Relaxed structures: amorphous Fe57B25Nb18

A learned potential made each cell by melting and quenching, and DFT then relaxed it at 0 K.

A cell of the glass, with its volume free (B24Fe56Nb18), relaxed in r2SCAN:
98
Lattice="10.3652 0 0 0 10.3652 0 0 0 10.3652" pbc="T T T"
Fe 6.892 0.107 0.044
Fe 0.266 7.747 0.016
Fe 2.699 7.499 0.07
Nb 6.401 5.508 0.237
Fe 9.099 1.437 0.539
Nb 8.083 8.12 0.459
B 5.057 1.263 0.68
Fe 5.279 3.31 0.853
Fe 5.555 7.845 1.134
B 9.984 9.415 1.124
Fe 3.006 0.711 1.347
Fe 8.524 3.815 1.334
Nb 0.821 5.449 1.348
B 3.659 8.974 1.509
Fe 2.891 3.629 1.638
Fe 3.936 6.005 1.601
Fe 0.598 2.817 1.726
Fe 6.854 1.891 1.877
Fe 5.418 10.048 1.971
Fe 0.655 0.405 2.199
Nb 1.621 8.255 2.331
B 5.888 6.164 2.543
B 9.112 2.218 2.583
Nb 8.3 6.096 2.621
Nb 8.335 0.045 2.724
Fe 9.528 8.237 2.706
Fe 4.339 2.114 2.765
B 2.167 1.84 2.939
Fe 6.773 4.071 3.064
Fe 6.958 8.232 3.067
Fe 2.41 5.969 3.428
Fe 9.824 4.051 3.489
Fe 4.516 4.549 3.534
Nb 4.391 7.832 3.559
Fe 2.819 10.196 3.672
Fe 1.916 3.758 3.811
Fe 0.195 6.525 4.037
Fe 0.207 1.745 4.1
Nb 5.659 0.367 4.227
Fe 7.833 2.281 4.402
B 5.516 2.746 4.378
Fe 6.315 6.187 4.616
B 8.522 7.555 4.678
Nb 0.034 9.385 4.816
Fe 8.603 5.237 5.129
Fe 2.33 7.917 5.194
Fe 7.91 10.259 5.232
Nb 3.165 1.939 5.273
Fe 6.476 8.464 5.341
B 1.156 2.908 5.567
Fe 3.575 5.68 5.566
Fe 6.493 3.976 5.739
B 9.288 1.211 5.765
Fe 1.044 4.97 5.799
B 2.242 10.041 5.776
B 4.742 7.346 5.854
Fe 9.608 3.213 6.015
Fe 4.218 9.509 6.075
B 8.586 8.526 6.177
Fe 5.525 1.774 6.317
Fe 10.044 6.994 6.309
Fe 0.867 1.034 6.396
B 1.777 6.64 6.711
Fe 7.487 6.811 6.696
Fe 7.696 1.937 7.07
B 5.595 8.131 7.122
Fe 9.187 10.133 7.311
B 2.807 5.26 7.428
Fe 6.445 10.033 7.429
Fe 4.184 3.362 7.479
Nb 1.128 8.827 7.603
Fe 3.143 0.689 7.746
Nb 5.493 5.685 7.744
B 6.382 3.409 7.768
Nb 8.57 4.662 7.806
Nb 1.621 3.154 7.86
Nb 3.46 7.542 7.907
Fe 9.672 1.934 8.322
Fe 9.054 7.735 8.35
B 0.996 0.681 8.383
Nb 0.916 5.865 8.7
B 7.954 0.826 8.831
Fe 5.66 1.608 8.83
B 7.543 6.456 8.842
B 7.895 9.42 8.879
Fe 6.283 8.029 8.982
B 5.46 3.744 9.201
Fe 7.554 2.866 9.624
Fe 9.814 9.99 9.555
Nb 3.483 4.952 9.659
Nb 4.472 9.673 9.75
Fe 3.517 2.187 9.766
B 4.685 6.98 9.836
Fe 10.008 3.69 9.858
Fe 1.901 9.732 10.002
Fe 1.14 1.637 10.146
B 1.646 3.713 10.245
Fe 8.99 5.8 10.244

A cell of the glass, with its volume free (B26Fe58Nb18), relaxed in r2SCAN:
102
Lattice="10.4784 0 0 0 10.4784 0 0 0 10.4784" pbc="T T T"
B 7.041 5.135 0.014
B 8.806 4.645 0.103
Nb 2.224 2.149 0.17
Fe 0.823 4.564 0.195
Fe 0.512 7.081 0.457
Nb 3.294 6.302 0.575
Nb 0.512 9.864 0.602
Nb 5.161 3.519 0.738
Fe 8.464 6.549 0.724
B 5.187 10.112 0.706
Nb 9.681 2.434 0.925
Fe 6.798 1.153 1.024
B 9.276 8.441 0.978
Fe 3.078 10.21 1.036
B 4.539 1.265 1.17
Fe 5.857 6.286 1.318
Nb 7.015 8.783 1.418
Fe 7.528 4.037 1.719
Fe 2.843 4.232 1.831
Fe 4.423 8.36 1.88
Fe 2.065 8.111 2.023
Fe 9.76 4.898 2.102
Fe 8.909 10.424 2.098
Fe 1.04 1.134 2.45
B 7.852 2.065 2.524
Fe 3.356 2.048 2.581
Fe 1.446 5.854 2.742
Fe 5.077 0.039 2.776
Nb 9.937 7.472 2.858
B 4.494 3.875 3.024
Fe 7.48 6.362 3.013
B 6.068 4.694 3.08
Fe 0.976 3.428 3.188
Fe 5.8 2.312 3.388
Fe 9.586 1.687 3.594
Nb 4.176 6.059 3.734
Nb 2.588 10.068 3.744
Fe 6.146 8.264 3.876
B 4.18 8.492 3.875
Fe 10.406 9.606 4.009
Nb 8.145 3.846 4.151
B 10.248 5.153 4.204
Nb 7.48 0.397 4.285
B 4.004 1.315 4.368
B 2.184 1.819 4.411
Fe 2.213 7.605 4.369
Fe 8.387 8.357 4.626
Fe 3.462 3.366 4.705
B 5.506 4.113 4.713
B 8.827 6.206 4.67
Fe 5.126 10.254 5.103
Fe 1.744 4.978 5.159
Fe 0.518 0.985 5.284
Fe 0.257 6.929 5.276
Fe 10.421 3.232 5.438
Nb 6.634 6.141 5.499
B 8.745 1.831 5.624
Fe 4.096 8.264 5.893
Fe 5.045 2.1 6.041
B 1.891 2.646 6.028
Fe 2.935 0.652 6.2
Fe 6.971 3.35 6.189
Fe 6.718 8.949 6.266
Fe 9.46 5.146 6.395
Nb 1.159 9.122 6.461
Fe 9.233 10.325 6.649
Fe 2.492 6.634 6.703
Nb 4.361 4.781 6.793
Fe 7 0.828 7.002
Nb 8.785 7.546 7.108
B 0.439 6.564 7.335
Fe 9.139 2.714 7.395
Fe 0.783 1.447 7.58
Fe 4.703 10.207 7.614
Fe 5.48 7.344 7.66
Nb 1.082 4.197 7.758
Fe 3.178 2.258 7.93
B 7.766 9.5 7.947
B 7.246 2.515 8.105
Nb 7.421 4.909 8.105
Fe 3.145 8.382 8.207
Fe 5.323 3.027 8.381
B 3.768 6.378 8.538
B 0.148 10.159 8.592
Fe 0.687 8.232 8.736
Fe 1.782 6.291 9.01
Fe 2.303 10.385 9.004
Fe 9.727 6.061 9.085
Nb 8.712 0.865 9.219
B 0.184 2.649 9.242
B 9.54 3.891 9.241
B 6.429 1.505 9.282
Fe 3.291 4.306 9.366
Fe 5.332 5.539 9.447
Fe 7.047 7.266 9.45
Fe 8.945 8.75 9.539
Fe 6.45 9.863 9.451
Fe 4.487 0.937 9.647
B 0.494 1.063 9.623
Fe 7.483 3.133 9.972
Fe 4.691 8.341 9.96
B 2.267 8.449 10.264

A cell of the glass, with its volume free (B24Fe56Nb18), relaxed in r2SCAN:
98
Lattice="10.3795 0 0 0 10.3795 0 0 0 10.3795" pbc="T T T"
Fe 9.069 4.161 0
B 7.329 9.512 0.018
Fe 2.014 5.888 0.13
Fe 9.403 0.445 0.216
Nb 2.392 9.141 0.179
B 0.656 7.452 0.332
Fe 8.742 7.957 0.283
B 0.866 4.181 0.363
Fe 6.734 1.086 0.518
Fe 7.394 5.97 0.532
B 3.802 4.83 0.719
B 8.553 2.292 0.8
Fe 6.761 3.523 0.82
Nb 1.87 1.615 1.171
Fe 4.504 2.876 1.36
Fe 4.144 0.179 1.462
Fe 10.227 5.871 1.568
Nb 6.031 8.617 1.656
Fe 10.247 3.006 1.8
Fe 8.227 9.777 1.907
Fe 1.996 7.21 2.138
Fe 10.286 8.536 2.073
Nb 2.234 4.423 2.381
Nb 5.148 5.591 2.379
Fe 8.065 7.1 2.735
Fe 10.262 0.603 2.811
Fe 5.905 0.8 2.837
Fe 8.105 1.684 2.786
Nb 8.342 4.503 2.802
Fe 2.132 9.88 2.848
Fe 3.972 8.332 3.055
B 4.056 0.113 3.475
Fe 3.428 2.119 3.645
B 0.223 4.214 3.561
B 9.577 2.738 3.784
Nb 5.964 3.205 3.814
Fe 1.143 2.38 3.921
B 6.775 5.557 3.988
B 3.859 4.18 4.13
Nb 0.242 6.443 4.15
B 2.155 7.95 4.086
Fe 3.199 6.187 4.208
Fe 6.041 7.386 4.217
Nb 8.109 9.329 4.265
Fe 0.47 9.044 4.375
B 1.303 0.532 4.535
Fe 5.518 9.561 4.584
B 4.805 1.121 4.814
B 8.098 2.73 4.773
Fe 9.675 1.057 5.124
B 7.526 4.55 5.119
Fe 6.847 1.102 5.255
Fe 8.111 6.632 5.288
Fe 9.524 4.138 5.372
Fe 5.272 5.193 5.435
Nb 3.066 9.646 5.401
Nb 1.903 4.156 5.553
Fe 4.312 7.496 5.772
Fe 4.402 2.988 6.041
B 0.872 10.236 6.061
Fe 1.812 7.338 6.156
Fe 2.002 1.59 6.274
B 8.275 0.069 6.473
B 8.396 1.891 6.562
Fe 6.985 3.352 6.646
Nb 9.738 8.568 6.647
Nb 6.496 8.866 6.738
B 8.25 5.154 6.764
Fe 10.312 5.923 6.89
Fe 4.319 0.789 6.992
B 5.496 4.48 7.483
Fe 5.889 6.474 7.456
Fe 6.759 1.012 7.645
B 2.861 3.137 7.598
Fe 9.518 3.569 7.649
B 1.135 2.724 7.739
Nb 3.422 5.488 7.693
Nb 10.107 0.865 7.809
Fe 3.855 8.302 7.947
Fe 1.894 9.667 7.851
Fe 8.302 6.924 8.007
Fe 1.163 4.535 8.601
Fe 1.591 7.263 8.556
Fe 8.107 9.685 8.625
Fe 7.399 4.712 8.69
Fe 2.51 1.368 8.763
Nb 5.079 2.661 8.754
Fe 8.006 2.28 9.131
Fe 0.002 8.916 9.311
Fe 6.529 7.793 9.35
Nb 5.143 10.026 9.381
Fe 9.963 6.12 9.467
B 0.978 0.337 9.713
Fe 0.257 2.435 9.722
Fe 5.327 4.949 9.767
Fe 2.863 3.481 9.944
B 3.862 1.458 10.298
Nb 4.233 7.061 10.287

A cell of the glass, with its volume free (B26Fe58Nb18), relaxed in r2SCAN:
102
Lattice="10.4896 0 0 0 10.4896 0 0 0 10.4896" pbc="T T T"
Fe 3.012 8.264 0.042
Fe 3.826 1.754 0.187
Nb 6.278 0.723 0.276
Fe 6.2 6.524 0.41
Fe 1.352 2.211 0.469
Fe 8.194 5.148 0.678
Fe 0.837 8.545 0.749
Fe 9.981 6.589 1.036
Fe 2.53 4.267 1.05
Fe 9.259 0.991 1.193
Nb 5.329 3.994 1.196
Fe 6.837 8.801 1.269
Fe 2.668 0.026 1.457
Fe 9.952 3.382 1.478
Fe 3.816 6.466 1.453
Fe 9.105 9.048 1.718
Fe 4.564 8.91 1.781
B 8.123 7.12 1.907
B 5.099 1.863 1.992
B 2.551 8.431 2.29
B 7.612 0.028 2.351
Fe 3.163 2.263 2.462
Nb 7.366 2.478 2.456
Nb 1.451 6.243 2.557
Fe 0.857 1.279 2.777
Fe 0.752 9.437 2.814
Nb 5.973 6.623 2.884
Fe 5.616 0.207 2.986
Fe 3.842 4.662 3.241
Nb 8.923 5.005 3.177
Fe 1.184 3.631 3.346
B 6.344 4.345 3.486
Fe 3.734 7.405 3.727
Fe 7.263 8.815 3.657
Fe 9.219 10.405 3.724
Fe 9.478 2.219 3.872
B 5.162 8.839 3.932
Nb 9.842 7.559 4.027
B 1.833 8.152 3.956
Nb 3.076 10.167 4.128
Fe 5.05 2.596 4.177
B 2.788 2.774 4.46
B 0.404 5.296 4.509
Fe 7.253 0.908 4.6
Fe 7.54 6.36 4.765
B 10.041 3.813 4.897
Fe 2.601 5.75 4.89
Fe 5.312 5.152 5.115
Fe 0.47 9.69 5.177
Fe 0.892 1.556 5.287
Nb 7.553 3.463 5.323
B 3.751 3.908 5.514
Fe 5.442 10.27 5.592
B 9.163 0.947 5.689
B 0.883 6.397 5.756
Nb 5.68 7.533 5.947
B 5.795 1.779 5.967
Nb 8.269 9.263 6.039
Fe 3.531 1.841 6.155
Nb 1.504 3.892 6.222
Nb 9.373 5.517 6.292
Nb 2.52 8.008 6.268
B 3.592 10.173 6.446
B 6.939 5.371 6.555
Fe 9.658 2.723 6.732
Fe 10.386 7.894 6.775
Fe 5.371 3.545 6.934
Fe 3.66 5.573 6.996
Fe 1.761 0.02 7.06
B 4.708 9.079 7.249
B 6.368 9.549 7.344
Nb 7.477 1.432 7.52
Fe 9.952 0.171 7.626
Fe 7.75 7.2 7.612
Fe 1.305 5.871 7.837
B 4.249 7.406 7.829
B 10.352 4.175 8.018
Fe 1.42 2.08 8.057
Nb 4.708 0.796 8.208
Fe 5.759 5.683 8.184
Fe 8.09 4.229 8.273
B 9.279 8.559 8.341
Fe 3.153 9.21 8.455
B 2.681 7.196 8.588
Fe 0.906 8.348 8.806
Nb 3.2 3.648 8.906
Fe 9.687 6.281 8.916
Fe 7.698 9.706 8.862
Fe 9.893 2.27 9.213
Fe 5.662 3.066 9.24
B 7.533 6.095 9.319
Nb 5.575 8.456 9.393
Fe 3.932 5.921 9.644
Fe 1.832 0.228 9.657
B 8.412 0.946 9.691
B 6.643 4.703 9.858
Fe 9.879 9.939 9.94
Fe 0.304 4.352 9.996
Fe 8.368 7.794 10.203
B 4.021 10.128 10.219
Fe 7.861 2.883 10.344
Fe 1.641 6.25 10.263
